Relaxed structures from a DFT study of an adlayer of (CH3)3CN on Si-terminated TaSi2(10-12)

They can include metastable forms and reference structures, such as a clean host or a free molecule. Learned potentials proposed many of the starting structures, and made any amorphous part.

A slab (C24H54N6Si80Ta36), relaxed in rev-vdW-DF2 with the first 60 atoms held:
200
Lattice="14.3049 0 0 -1.4219 14.2341 0 0 0 27.5" pbc="T T F"
Si 10.787 1.638 6
Si 6.519 2.264 6.038
Si -0.297 5.197 6
Si 9.74 5.822 6.038
Si 2.923 8.755 6
Si 12.961 9.381 6.038
Si 6.144 12.314 6
Si 1.877 12.939 6.038
Si 13.721 0.529 6.488
Si 2.636 4.087 6.488
Si 5.857 7.646 6.488
Si 9.078 11.204 6.488
Ta 8.317 0.564 6.88
Si 4.068 1.101 6.86
Ta 11.538 4.123 6.88
Si 7.289 4.66 6.86
Ta 0.454 7.681 6.88
Si 10.509 8.218 6.86
Ta 3.675 11.24 6.88
Si -0.575 11.777 6.86
Ta 0.257 3.004 7.31
Ta 3.478 6.563 7.31
Ta 6.698 10.121 7.31
Ta 9.919 13.68 7.31
Ta 1.67 0.107 7.74
Ta 4.891 3.665 7.74
Ta 8.112 7.224 7.74
Ta 11.332 10.782 7.74
Si 9.069 3.049 7.759
Si 12.289 6.607 7.759
Si 1.205 10.166 7.759
Si 4.426 13.724 7.759
Si 12.182 1.921 8.132
Si 1.098 5.48 8.132
Si 4.319 9.038 8.132
Si 7.539 12.597 8.132
Si 6.761 2.045 8.581
Si 2.493 2.671 8.62
Si 9.981 5.604 8.581
Si 5.714 6.229 8.62
Si 13.202 9.162 8.581
Si 8.935 9.788 8.62
Si 2.118 12.721 8.581
Si 12.156 13.346 8.62
Si 9.695 0.936 9.069
Si 12.915 4.494 9.069
Si 1.831 8.053 9.069
Si 5.052 11.611 9.069
Si 0.042 1.508 9.442
Si 3.263 5.067 9.442
Si 6.483 8.625 9.442
Si 9.704 12.184 9.442
Ta 4.291 0.971 9.461
Ta 7.512 4.53 9.461
Ta 10.733 8.088 9.461
Ta -0.351 11.647 9.461
Ta 10.536 3.411 9.891
Ta -0.548 6.97 9.891
Ta 2.672 10.528 9.891
Ta 5.893 14.087 9.891
Ta 11.955 0.529 10.304
Si 5.031 3.45 10.318
Ta 0.859 4.069 10.337
Si 8.258 7.015 10.31
Ta 4.077 7.627 10.336
Si 11.485 10.568 10.286
Ta 7.298 11.188 10.337
Si 0.389 14.131 10.318
Si 8.176 2.308 10.717
Si 11.391 5.887 10.692
Si 0.318 9.432 10.663
Si 3.541 12.977 10.683
Si 12.785 3.063 11.135
Si 8.139 13.746 11.145
Si 2.7 2.465 11.246
Si 5.928 6.034 11.246
Si 1.688 6.635 11.185
Si 9.162 9.584 11.223
Si 4.927 10.205 11.2
Si 12.384 13.133 11.286
Si 8.916 4.894 11.635
Si 12.102 8.498 11.642
Si 5.693 1.342 11.672
Si 1.012 12.018 11.651
Ta 9.963 12.09 12.003
Ta 0.26 1.385 12.057
Ta 3.501 4.968 12.073
Ta 6.752 8.542 12.052
Si 2.47 9.073 12.121
Si 10.3 1.979 12.186
Si 13.497 5.531 12.179
Si 5.692 12.653 12.162
Ta 9.803 7.365 12.345
Ta 3.349 0.231 12.358
Ta 6.565 3.805 12.359
Ta 12.999 10.865 12.384
Ta 0.026 8.112 12.828
Ta 3.248 11.575 12.826
Si 12.18 0.398 12.932
Si 4.403 7.731 12.928
Si 7.672 11.279 12.932
Ta 7.858 0.899 12.982
Si 1.11 4.133 12.963
Ta 11.058 4.528 12.967
Si 4.21 2.664 13.173
Si 7.453 6.218 13.16
Si 10.612 9.794 13.197
Si -0.333 13.321 13.254
Si 12.77 2.724 13.534
Si 1.775 6.445 13.631
Si 12.09 7.038 13.637
Si 5.076 10.02 13.65
Si 8.474 13.682 13.556
Si 8.768 3.312 13.708
Si 0.927 10.582 13.721
Si 4.106 13.878 13.666
N 0.271 2.822 13.927
N 3.592 6.496 13.973
N 6.877 10.105 14.043
N -0.519 11.81 14.273
N 6.682 0.452 14.66
N 9.909 4.231 14.665
H 2.636 2.958 15.23
H 5.87 7.398 15.201
H 2.138 1.273 15.311
H 5.893 5.628 15.306
H 9.167 8.959 15.293
C 0.49 2.671 15.436
H 7.77 7.893 15.444
H 8.982 11.416 15.425
H 11.749 13.183 15.364
H 14.119 0.619 15.474
C 3.916 6.468 15.478
C 7.287 10.03 15.54
H 11.241 11.494 15.451
H 3.992 4.32 15.632
H 0.59 4.86 15.648
H 3.376 8.596 15.639
H 12.817 9.632 15.645
C 1.932 2.275 15.714
H 6.156 2.827 15.739
C 5.417 6.536 15.702
C -0.93 11.748 15.724
C 8.2 8.835 15.803
H 7.406 12.197 15.769
H 12.835 1.771 15.916
H 10.169 6.687 15.92
C 11.931 12.232 15.884
C 13.913 1.556 16
H 4.703 1.843 16.013
H 13.316 4.167 15.968
H 2.385 5.011 16.003
C 8.025 11.306 15.954
C 6.558 0.714 16.11
H 8.507 1.631 16.14
C 0.087 3.994 16.101
C 9.905 4.53 16.118
C 3.463 5.16 16.101
H 7.976 5.518 16.098
H 11.695 5.791 16.092
H 2.1 7.482 16.161
C 3.19 7.642 16.157
H 5.433 9.053 16.215
H 0.167 9.915 16.238
C -0.863 10.308 16.247
H 0.045 13.652 16.195
C 5.744 1.998 16.334
H 5.396 10.828 16.297
H 7.878 3.774 16.437
C 10.646 5.834 16.423
C 6.036 9.943 16.422
H 1.079 12.223 16.407
H 3.395 13.655 16.398
C 0.053 12.607 16.531
H 10.21 2.405 16.575
C 8.465 4.683 16.62
H 4.964 12.844 16.648
H 7.102 14.162 16.623
C 7.957 0.868 16.703
H 11.679 3.393 16.651
H 2.128 2.274 16.799
H 5.633 6.603 16.78
C 4.414 13.783 16.802
C 10.606 3.385 16.87
H 8.385 8.748 16.887
H 8.242 11.26 17.034
H 11.686 12.361 16.95
H 14.143 1.417 17.068
H 0.311 3.975 17.179
H 3.704 5.163 17.176
H 3.526 7.736 17.202
H 13.082 10.289 17.288
H 5.744 2.286 17.398
H 10.639 6.017 17.51
H 6.347 9.891 17.478
H -0.203 12.587 17.602
H 8.453 4.889 17.702
H 7.91 1.167 17.762
H 4.332 13.968 17.885
H 10.477 3.503 17.958

A slab (C24H54N6Si80Ta36), relaxed in rev-vdW-DF2 with the first 60 atoms held:
200
Lattice="14.3049 0 0 -1.4219 14.2341 0 0 0 27.5" pbc="T T F"
Si 10.787 1.638 6
Si 6.519 2.264 6.038
Si -0.297 5.197 6
Si 9.74 5.822 6.038
Si 2.923 8.755 6
Si 12.961 9.381 6.038
Si 6.144 12.314 6
Si 1.877 12.939 6.038
Si 13.721 0.529 6.488
Si 2.636 4.087 6.488
Si 5.857 7.646 6.488
Si 9.078 11.204 6.488
Ta 8.317 0.564 6.88
Si 4.068 1.101 6.86
Ta 11.538 4.123 6.88
Si 7.289 4.66 6.86
Ta 0.454 7.681 6.88
Si 10.509 8.218 6.86
Ta 3.675 11.24 6.88
Si -0.575 11.777 6.86
Ta 0.257 3.004 7.31
Ta 3.478 6.563 7.31
Ta 6.698 10.121 7.31
Ta 9.919 13.68 7.31
Ta 1.67 0.107 7.74
Ta 4.891 3.665 7.74
Ta 8.112 7.224 7.74
Ta 11.332 10.782 7.74
Si 9.069 3.049 7.759
Si 12.289 6.607 7.759
Si 1.205 10.166 7.759
Si 4.426 13.724 7.759
Si 12.182 1.921 8.132
Si 1.098 5.48 8.132
Si 4.319 9.038 8.132
Si 7.539 12.597 8.132
Si 6.761 2.045 8.581
Si 2.493 2.671 8.62
Si 9.981 5.604 8.581
Si 5.714 6.229 8.62
Si 13.202 9.162 8.581
Si 8.935 9.788 8.62
Si 2.118 12.721 8.581
Si 12.156 13.346 8.62
Si 9.695 0.936 9.069
Si 12.915 4.494 9.069
Si 1.831 8.053 9.069
Si 5.052 11.611 9.069
Si 0.042 1.508 9.442
Si 3.263 5.067 9.442
Si 6.483 8.625 9.442
Si 9.704 12.184 9.442
Ta 4.291 0.971 9.461
Ta 7.512 4.53 9.461
Ta 10.733 8.088 9.461
Ta -0.351 11.647 9.461
Ta 10.536 3.411 9.891
Ta -0.548 6.97 9.891
Ta 2.672 10.528 9.891
Ta 5.893 14.087 9.891
Ta 11.947 0.531 10.304
Si 5.033 3.449 10.313
Ta 0.862 4.065 10.341
Si 8.252 7.007 10.309
Ta 4.08 7.621 10.34
Si 11.509 10.569 10.305
Ta 7.299 11.186 10.335
Si 0.384 14.135 10.306
Si 8.176 2.306 10.715
Si 11.389 5.885 10.688
Si 0.306 9.432 10.711
Si 3.54 12.988 10.674
Si 12.777 3.064 11.136
Si 8.142 13.746 11.148
Si 2.706 2.46 11.238
Si 5.927 6.029 11.24
Si 1.685 6.633 11.204
Si 9.145 9.57 11.199
Si 4.924 10.207 11.202
Si 12.386 13.137 11.209
Si 8.921 4.883 11.637
Si 5.69 1.338 11.67
Si 12.094 8.483 11.655
Si 0.983 12.052 11.676
Ta 0.262 1.386 12.023
Ta 6.739 8.534 12.05
Ta 9.971 12.083 12.01
Ta 3.502 4.964 12.071
Si 2.448 9.082 12.145
Si 10.307 1.96 12.176
Si 13.538 5.51 12.171
Si 5.704 12.654 12.16
Ta 9.791 7.355 12.341
Ta 3.324 0.227 12.37
Ta 6.56 3.8 12.356
Ta 12.98 10.902 12.461
Ta 3.274 11.614 12.816
Si 12.214 0.362 12.93
Ta -0.016 8.093 12.901
Si 7.668 11.265 12.93
Ta 7.864 0.896 12.977
Si 1.125 4.08 12.983
Ta 11.067 4.5 12.962
Si 4.372 7.733 12.956
Si 7.462 6.218 13.143
Si 4.207 2.661 13.174
Si 10.564 9.798 13.156
Si -0.505 13.36 13.215
Si 12.778 2.686 13.53
Si 12.058 6.907 13.592
Si 8.476 13.673 13.559
Si 4.108 13.912 13.645
Si 8.762 3.303 13.703
Si 1.751 6.381 13.659
Si 5.069 10.007 13.653
Si 1.127 10.565 13.659
N 0.281 2.75 13.931
N 3.598 6.425 13.957
N 6.878 10.075 14.033
N -0.371 9.868 14.268
N 6.687 0.454 14.656
N 9.919 4.188 14.663
H 2.655 2.733 15.241
H 5.942 5.47 15.209
H 5.923 7.245 15.191
H 9.175 8.912 15.224
H 2.11 1.056 15.311
H 14.096 0.425 15.424
C 0.496 2.499 15.432
C 3.969 6.311 15.448
H 7.79 7.845 15.444
H 8.981 11.386 15.444
H 4.025 4.156 15.514
C 7.298 9.979 15.525
H 11.445 10.132 15.611
C 1.928 2.065 15.711
C 5.472 6.359 15.651
H 3.427 8.423 15.707
H 12.041 8.451 15.711
H 13.008 12.062 15.745
H 6.143 2.79 15.8
H 0.645 4.669 15.753
C 8.229 8.795 15.772
C -0.69 9.963 15.755
H 7.392 12.147 15.769
H 12.824 1.599 15.87
H 2.43 4.849 15.922
H 10.221 6.633 15.923
C 13.897 1.37 15.953
H 13.352 4.003 16.031
C 3.51 4.982 16.021
C 8.016 11.261 15.959
H 0.444 11.817 16.038
C 6.575 0.676 16.112
H 8.502 1.631 16.142
H 4.704 1.778 16.05
C 9.933 4.479 16.117
H 8.025 5.504 16.126
H 11.74 5.717 16.087
C 12.203 9.479 16.07
C 0.117 3.796 16.162
C 3.277 7.451 16.203
H 0.225 8.044 16.163
H 5.473 8.943 16.171
C -0.561 11.412 16.242
H 2.197 7.268 16.258
H 1.339 9.437 16.322
H 5.388 10.715 16.31
C 5.743 1.94 16.373
H 7.893 3.757 16.436
C 10.692 5.774 16.423
C 6.051 9.843 16.407
H 3.44 13.577 16.388
C 0.311 9.087 16.506
H 10.196 2.353 16.588
H 11.691 3.298 16.597
C 8.499 4.652 16.631
H 5.026 12.79 16.591
H 7.142 14.153 16.584
C 7.976 0.842 16.694
H 5.698 6.372 16.729
H 2.111 2.053 16.798
H 8.453 8.727 16.849
C 4.461 13.714 16.781
C 10.628 3.324 16.857
H 14.12 1.219 17.022
H 8.217 11.211 17.041
H 3.759 4.94 17.093
H 0.334 3.719 17.238
H 3.664 7.518 17.233
H 12.05 9.491 17.161
H -0.734 11.451 17.329
H 5.742 2.2 17.445
H 10.691 5.956 17.51
H 6.363 9.766 17.461
H 0.123 9.123 17.59
H 8.497 4.84 17.716
H 7.937 1.115 17.76
H 10.544 3.457 17.948
H 4.394 13.866 17.87

A slab (C24H54N6Si80Ta36), relaxed in rev-vdW-DF2 with the first 60 atoms held:
200
Lattice="14.3049 0 0 -1.4219 14.2341 0 0 0 27.5" pbc="T T F"
Si 10.787 1.638 6
Si 6.519 2.264 6.038
Si -0.297 5.197 6
Si 9.74 5.822 6.038
Si 2.923 8.755 6
Si 12.961 9.381 6.038
Si 6.144 12.314 6
Si 1.877 12.939 6.038
Si 13.721 0.529 6.488
Si 2.636 4.087 6.488
Si 5.857 7.646 6.488
Si 9.078 11.204 6.488
Ta 8.317 0.564 6.88
Si 4.068 1.101 6.86
Ta 11.538 4.123 6.88
Si 7.289 4.66 6.86
Ta 0.454 7.681 6.88
Si 10.509 8.218 6.86
Ta 3.675 11.24 6.88
Si -0.575 11.777 6.86
Ta 0.257 3.004 7.31
Ta 3.478 6.563 7.31
Ta 6.698 10.121 7.31
Ta 9.919 13.68 7.31
Ta 1.67 0.107 7.74
Ta 4.891 3.665 7.74
Ta 8.112 7.224 7.74
Ta 11.332 10.782 7.74
Si 9.069 3.049 7.759
Si 12.289 6.607 7.759
Si 1.205 10.166 7.759
Si 4.426 13.724 7.759
Si 12.182 1.921 8.132
Si 1.098 5.48 8.132
Si 4.319 9.038 8.132
Si 7.539 12.597 8.132
Si 6.761 2.045 8.581
Si 2.493 2.671 8.62
Si 9.981 5.604 8.581
Si 5.714 6.229 8.62
Si 13.202 9.162 8.581
Si 8.935 9.788 8.62
Si 2.118 12.721 8.581
Si 12.156 13.346 8.62
Si 9.695 0.936 9.069
Si 12.915 4.494 9.069
Si 1.831 8.053 9.069
Si 5.052 11.611 9.069
Si 0.042 1.508 9.442
Si 3.263 5.067 9.442
Si 6.483 8.625 9.442
Si 9.704 12.184 9.442
Ta 4.291 0.971 9.461
Ta 7.512 4.53 9.461
Ta 10.733 8.088 9.461
Ta -0.351 11.647 9.461
Ta 10.536 3.411 9.891
Ta -0.548 6.97 9.891
Ta 2.672 10.528 9.891
Ta 5.893 14.087 9.891
Ta 11.947 0.528 10.305
Si 5.031 3.45 10.315
Ta 0.862 4.063 10.345
Si 8.255 7.009 10.308
Ta 4.08 7.621 10.345
Si 11.509 10.57 10.308
Ta 7.303 11.191 10.332
Si 0.381 14.136 10.305
Si 8.176 2.305 10.719
Si 11.385 5.887 10.687
Si 0.308 9.432 10.708
Si 3.539 12.989 10.671
Si 12.776 3.061 11.143
Si 2.709 2.459 11.242
Si 5.928 6.027 11.24
Si 1.686 6.629 11.192
Si 9.15 9.576 11.21
Si 4.931 10.201 11.186
Si 12.389 13.135 11.213
Si 8.143 13.751 11.156
Si 8.91 4.891 11.646
Si 5.69 1.341 11.673
Si 12.086 8.486 11.652
Si 0.987 12.051 11.659
Ta 0.263 1.382 12.024
Ta 9.977 12.083 12.003
Ta 3.491 4.96 12.078
Ta 6.744 8.534 12.059
Si 2.454 9.081 12.143
Si 5.7 12.656 12.148
Si 10.307 1.961 12.175
Si 13.54 5.498 12.166
Ta 9.784 7.354 12.346
Ta 3.325 0.223 12.367
Ta 6.557 3.8 12.359
Ta 12.977 10.897 12.469
Ta 3.276 11.61 12.807
Si 12.208 0.364 12.93
Ta -0.016 8.093 12.889
Si 7.668 11.307 12.927
Ta 7.866 0.892 12.984
Si 1.124 4.074 12.994
Ta 11.067 4.498 12.954
Si 4.391 7.704 12.961
Si 4.204 2.659 13.189
Si 7.428 6.226 13.166
Si 10.573 9.776 13.178
Si -0.485 13.349 13.211
Si 12.784 2.683 13.548
Si 1.736 6.397 13.637
Si 12.059 6.903 13.569
Si 5.086 10.018 13.623
Si 1.12 10.593 13.642
Si 8.484 13.672 13.574
Si 4.106 13.908 13.635
Si 8.76 3.303 13.71
N 0.296 2.727 13.94
N 3.565 6.438 13.981
N 6.893 10.114 14.022
N -0.326 9.819 14.276
N 6.678 0.433 14.659
N 9.913 4.217 14.65
H 2.232 1.108 15.245
H 6.038 6.019 15.196
H 2.697 2.806 15.294
H 5.114 4.518 15.277
H 9.406 10.585 15.26
H 14.255 0.323 15.39
C 0.531 2.442 15.435
H 8.53 8.266 15.38
C 3.894 6.302 15.482
C 7.293 10.038 15.518
H 6.81 7.907 15.607
H 11.58 9.416 15.606
C 1.987 2.077 15.706
H 0.409 4.614 15.748
C 5.187 5.533 15.692
H 4.852 8.233 15.668
H 12.614 11.783 15.697
H 8.35 11.96 15.687
H 12.916 1.421 15.83
H 2.593 4.586 15.759
C -0.601 9.893 15.771
C 8.527 10.885 15.847
C 14 1.249 15.926
H 6.872 2.749 15.872
H 3.089 8.287 15.881
C 7.614 8.595 15.893
H 0.064 11.972 15.938
H 5.17 2.28 16.028
H 11.979 5.363 16.018
H 8.324 5.957 16.019
H 10.678 6.577 15.975
H 12.62 8.016 15.967
H 5.91 11.628 16.03
C 6.566 0.621 16.122
C 9.953 4.528 16.098
C 3.994 7.698 16.087
C 0.069 3.682 16.217
H 13.277 3.716 16.245
C 2.787 5.557 16.221
H 0.787 8.277 16.177
C 12.47 9.087 16.163
C -0.81 11.35 16.196
H 8.725 0.812 16.264
H 1.851 6.135 16.257
H 1.517 9.908 16.305
H 5.222 10.018 16.308
H 3.061 14.217 16.293
C 6.186 2.077 16.404
H 7.8 4.304 16.408
C 10.984 5.615 16.413
C 6.146 10.608 16.365
H 11.265 2.833 16.483
C 0.611 9.312 16.509
H 4.234 12.891 16.481
C 8.59 5.046 16.572
H 9.538 2.486 16.715
H 6.701 13.439 16.686
C 4.047 13.952 16.708
C 7.911 0.279 16.773
H 2.153 2.002 16.793
H 5.408 5.463 16.77
C 10.317 3.244 16.858
H 8.768 10.74 16.912
H -0.088 1.098 16.996
H 7.768 8.517 16.981
H 4.135 7.633 17.177
H 12.275 9.221 17.238
H 0.437 3.65 17.254
H 3.107 5.378 17.26
H -0.96 11.4 17.286
H 6.454 10.65 17.422
H 6.218 2.303 17.482
H 11.064 5.744 17.504
H 8.622 5.284 17.648
H 0.438 9.311 17.596
H 7.913 0.55 17.84
H 4.001 14.07 17.803
H 10.418 3.441 17.937

A slab (C28H63N7Si80Ta36), relaxed in rev-vdW-DF2 with the first 60 atoms held:
214
Lattice="14.3049 0 0 -1.4219 14.2341 0 0 0 27.5" pbc="T T F"
Si 10.787 1.638 6
Si 6.519 2.264 6.038
Si -0.297 5.197 6
Si 9.74 5.822 6.038
Si 2.923 8.755 6
Si 12.961 9.381 6.038
Si 6.144 12.314 6
Si 1.877 12.939 6.038
Si 13.721 0.529 6.488
Si 2.636 4.087 6.488
Si 5.857 7.646 6.488
Si 9.078 11.204 6.488
Ta 8.317 0.564 6.88
Si 4.068 1.101 6.86
Ta 11.538 4.123 6.88
Si 7.289 4.66 6.86
Ta 0.454 7.681 6.88
Si 10.509 8.218 6.86
Ta 3.675 11.24 6.88
Si -0.575 11.777 6.86
Ta 0.257 3.004 7.31
Ta 3.478 6.563 7.31
Ta 6.698 10.121 7.31
Ta 9.919 13.68 7.31
Ta 1.67 0.107 7.74
Ta 4.891 3.665 7.74
Ta 8.112 7.224 7.74
Ta 11.332 10.782 7.74
Si 9.069 3.049 7.759
Si 12.289 6.607 7.759
Si 1.205 10.166 7.759
Si 4.426 13.724 7.759
Si 12.182 1.921 8.132
Si 1.098 5.48 8.132
Si 4.319 9.038 8.132
Si 7.539 12.597 8.132
Si 6.761 2.045 8.581
Si 2.493 2.671 8.62
Si 9.981 5.604 8.581
Si 5.714 6.229 8.62
Si 13.202 9.162 8.581
Si 8.935 9.788 8.62
Si 2.118 12.721 8.581
Si 12.156 13.346 8.62
Si 9.695 0.936 9.069
Si 12.915 4.494 9.069
Si 1.831 8.053 9.069
Si 5.052 11.611 9.069
Si 0.042 1.508 9.442
Si 3.263 5.067 9.442
Si 6.483 8.625 9.442
Si 9.704 12.184 9.442
Ta 4.291 0.971 9.461
Ta 7.512 4.53 9.461
Ta 10.733 8.088 9.461
Ta -0.351 11.647 9.461
Ta 10.536 3.411 9.891
Ta -0.548 6.97 9.891
Ta 2.672 10.528 9.891
Ta 5.893 14.087 9.891
Ta 11.955 0.526 10.339
Si 5.046 3.449 10.306
Ta 0.878 4.094 10.307
Si 8.252 7.009 10.312
Ta 4.087 7.644 10.296
Si 11.492 10.551 10.291
Ta 7.295 11.188 10.324
Si 0.398 14.127 10.298
Si 8.171 2.318 10.711
Si 11.399 5.878 10.7
Si 0.32 9.438 10.701
Si 3.541 12.994 10.676
Si 12.789 3.138 11.227
Si 1.696 6.697 11.206
Si 9.146 9.543 11.197
Si 4.917 10.182 11.164
Si 12.391 13.097 11.217
Si 8.133 13.814 11.211
Si 2.72 2.45 11.277
Si 5.923 6.014 11.286
Si 8.943 4.896 11.63
Si 12.165 8.47 11.643
Si 5.701 1.349 11.676
Si 1.013 12.03 11.655
Ta 0.271 1.385 12.017
Ta 3.5 4.97 12.035
Ta 9.938 12.04 12.03
Si 10.429 1.949 12.148
Ta 6.709 8.503 12.061
Si 2.501 9.08 12.121
Si 13.655 5.532 12.198
Si 5.707 12.67 12.19
Ta 9.832 7.329 12.328
Ta 3.361 0.21 12.37
Ta 6.582 3.762 12.369
Ta 12.991 10.866 12.39
Ta 3.252 11.66 12.821
Si 1.095 3.76 12.893
Si 4.33 7.453 12.918
Si 7.511 11.102 12.873
Si 12.273 0.108 12.951
Ta 7.988 0.958 13.015
Ta 11.207 4.459 13.011
Ta 0.123 8.076 12.985
Si 10.614 9.737 13.139
Si 4.282 2.722 13.242
Si 7.542 6.26 13.168
Si -0.426 13.376 13.218
Si 12.632 2.333 13.534
Si 8.29 13.277 13.547
Si 1.683 6.036 13.551
Si 12.053 6.976 13.614
Si 4.858 9.819 13.574
Si 8.744 3.561 13.695
Si 0.871 10.705 13.748
Si 4.103 14.211 13.758
N 6.68 9.93 13.945
N 4.083 1.25 14.277
N 7.427 4.84 14.267
N -0.632 11.941 14.296
N 12.149 3.555 14.648
N 1.142 7.241 14.645
N 8.992 0.076 14.678
H 1.489 1.553 15.025
H 5.42 6.332 15.184
H 8.843 8.93 15.337
H 8.963 10.698 15.347
H 11.065 11.482 15.273
H 13.679 5.614 15.397
H 3.276 8.617 15.449
H 1.378 13.438 15.412
H 2.363 3.027 15.496
H 0.373 4.136 15.462
H 4.965 4.67 15.48
C 6.919 9.94 15.458
H 6.67 12.114 15.492
H 11.982 13.774 15.458
H 6.439 7.845 15.556
H 12.081 10.044 15.553
C 3.547 1.224 15.684
H 10.952 1.572 15.702
C 2.213 1.962 15.743
C 7.086 5.013 15.722
C -1.165 11.949 15.724
H 9.407 2.401 15.753
C 5.635 5.469 15.828
H 8.126 6.952 15.777
H 1.904 9.675 15.772
C 8.409 9.846 15.763
H 6.843 2.871 15.872
C 11.891 11.081 15.874
H 5.212 11.21 15.921
C 12.62 3.819 16.029
C -0.441 4.686 15.955
C 6.308 11.224 16.023
H 9.773 13.449 16.037
C 9.299 0.277 16.113
H 13.708 1.935 16.119
H 3.279 6.292 16.087
C 1.509 7.532 16.055
C 2.414 8.767 16.112
C 6.2 8.761 16.096
H 5.11 8.896 16.089
C 12.764 13.377 16.125
C 1.975 14.011 16.133
H -0.678 14.052 16.084
C 9.997 1.615 16.236
H 2.958 13.515 16.205
H 9.094 5.572 16.292
H 11.349 5.551 16.319
C 8.087 6.006 16.329
H -0.458 8.424 16.309
H 4.629 2.974 16.38
H 7.338 1.063 16.538
C 7.23 3.698 16.479
H 0.029 10.321 16.516
C 4.498 1.92 16.65
H 1.814 5.412 16.573
C 2.333 6.375 16.638
H 0.865 11.883 16.579
H 8.428 12.441 16.633
C 8.853 13.45 16.642
H 5.475 1.425 16.658
H 8.275 3.497 16.733
C -0.108 11.393 16.686
H 1.793 1.905 16.759
C 13.062 2.541 16.773
C 11.547 4.584 16.809
C 8.005 0.291 16.933
H 10.609 4.021 16.86
H 5.383 5.726 16.869
C 0.244 7.807 16.889
H 8.568 9.835 16.854
H 11.578 11.064 16.931
H 6.051 13.568 16.893
H -0.119 4.934 16.975
H 12.239 1.916 17.122
H 6.517 8.649 17.144
H 2.77 8.934 17.142
H 6.556 11.315 17.092
H 1.497 13.974 17.124
H -0.284 6.89 17.167
H 12.37 13.389 17.154
H 10.162 1.881 17.291
H 6.665 3.737 17.423
H 7.834 6.223 17.38
H 4.086 1.88 17.671
H 13.659 2.826 17.653
H 2.572 6.568 17.696
H -0.451 11.52 17.726
H 9.136 13.687 17.68
H 11.892 4.783 17.836
H 0.508 8.343 17.813
H 8.226 0.528 17.986
